Relaxed structures from a DFT study of the reaction Mo(N(CH3)2)4* → Mo(CH3NCH2)(N(CH3)2)3* + H* on Mo(110) precovered with 9.1 NH per nm²

They can include metastable forms and reference structures, such as a clean host or a free molecule. Learned potentials proposed many of the starting structures, and made any amorphous part.

A slab (H16Mo100N16), relaxed in rev-vdW-DF2 with the first 50 atoms held:
132
Lattice="13.6343 0 0 -4.5448 12.8545 0 0 0 25" pbc="T T F"
Mo 0 0 6
Mo 2.727 0 6
Mo 5.454 0 6
Mo 8.181 0 6
Mo 10.907 0 6
Mo -0.909 2.571 6
Mo 1.818 2.571 6
Mo 4.545 2.571 6
Mo 7.272 2.571 6
Mo 9.998 2.571 6
Mo -1.818 5.142 6
Mo 0.909 5.142 6
Mo 3.636 5.142 6
Mo 6.363 5.142 6
Mo 9.089 5.142 6
Mo -2.727 7.713 6
Mo 0 7.713 6
Mo 2.727 7.713 6
Mo 5.454 7.713 6
Mo 8.181 7.713 6
Mo -3.636 10.284 6
Mo -0.909 10.284 6
Mo 1.818 10.284 6
Mo 4.545 10.284 6
Mo 7.272 10.284 6
Mo 0.909 1.286 8.226
Mo 3.636 1.286 8.226
Mo 6.363 1.286 8.226
Mo 9.089 1.286 8.226
Mo 11.816 1.286 8.226
Mo 0 3.856 8.226
Mo 2.727 3.856 8.226
Mo 5.454 3.856 8.226
Mo 8.181 3.856 8.226
Mo 10.907 3.856 8.226
Mo -0.909 6.427 8.226
Mo 1.818 6.427 8.226
Mo 4.545 6.427 8.226
Mo 7.272 6.427 8.226
Mo 9.999 6.427 8.226
Mo -1.818 8.998 8.226
Mo 0.909 8.998 8.226
Mo 3.636 8.998 8.226
Mo 6.363 8.998 8.226
Mo 9.089 8.998 8.226
Mo -2.727 11.569 8.226
Mo 0 11.569 8.226
Mo 2.727 11.569 8.226
Mo 5.454 11.569 8.226
Mo 8.181 11.569 8.226
Mo 4.568 2.494 10.442
Mo -0.884 2.589 10.442
Mo 9.065 5.224 10.425
Mo 0.012 7.655 10.441
Mo 10.892 7.735 10.426
Mo 8.163 7.791 10.439
Mo -0.904 10.232 10.429
Mo 1.829 10.181 10.438
Mo 4.573 10.245 10.442
Mo 9.994 10.286 10.431
Mo 7.25 10.351 10.45
Mo 0.932 12.766 10.438
Mo 0.003 0.005 10.483
Mo 10.905 0.061 10.499
Mo 1.827 2.542 10.468
Mo 7.3 2.576 10.453
Mo 10.001 2.643 10.486
Mo 0.931 5.102 10.452
Mo 3.66 5.064 10.464
Mo 6.39 5.138 10.464
Mo -1.811 5.162 10.471
Mo 2.755 7.619 10.455
Mo 5.481 7.696 10.467
Mo -1.815 12.814 10.464
Mo 3.693 12.839 10.491
Mo 10.814 4.052 12.612
Mo -0.974 6.543 12.608
Mo 9.97 6.541 12.579
Mo -1.77 9.05 12.581
Mo 9.125 9.093 12.576
Mo 8.332 11.627 12.648
Mo 6.492 0.879 12.654
Mo 11.868 1.436 12.749
Mo 5.569 3.428 12.695
Mo 8.118 4.16 12.706
Mo 4.659 5.989 12.71
Mo 7.214 6.755 12.686
Mo 3.784 8.548 12.693
Mo 0.979 8.918 12.707
Mo 6.34 9.38 12.717
Mo 2.9 11.1 12.654
Mo -2.547 11.531 12.667
Mo 0.145 11.46 12.719
Mo 3.764 1.151 12.759
Mo 1.016 1.284 12.763
Mo 9.029 1.618 12.762
Mo 2.79 3.7 12.776
Mo -0.019 3.901 12.752
Mo 1.834 6.306 12.76
Mo 5.463 11.975 12.799
N 5.526 7.69 13.726
N 4.602 10.255 13.744
N 3.521 12.776 13.688
N 7.275 2.526 13.771
N 6.409 5.106 13.753
N 13.167 0.369 13.931
N 12.063 3.156 13.946
N 0.25 5.617 13.945
N 2.31 0.238 13.979
N 5.09 0.18 13.994
N 10.449 0.77 14.049
N 4.133 2.764 14.025
N 1.28 2.935 14.007
N 3.174 5.347 14.003
N 2.26 7.937 13.976
N 1.416 10.488 13.979
H 3.584 12.786 14.716
H 7.217 2.551 14.799
H 6.394 5.122 14.784
H 5.509 7.707 14.758
H 4.556 10.228 14.775
H 5.137 0.122 15.017
H 2.373 0.182 15.002
H 13.234 0.293 14.953
H 1.307 2.904 15.033
H 12.058 3.15 14.973
H 3.185 5.301 15.029
H 0.233 5.604 14.972
H 2.276 7.936 15.002
H 1.472 10.467 15.003
H 10.549 0.77 15.072
H 4.151 2.718 15.051
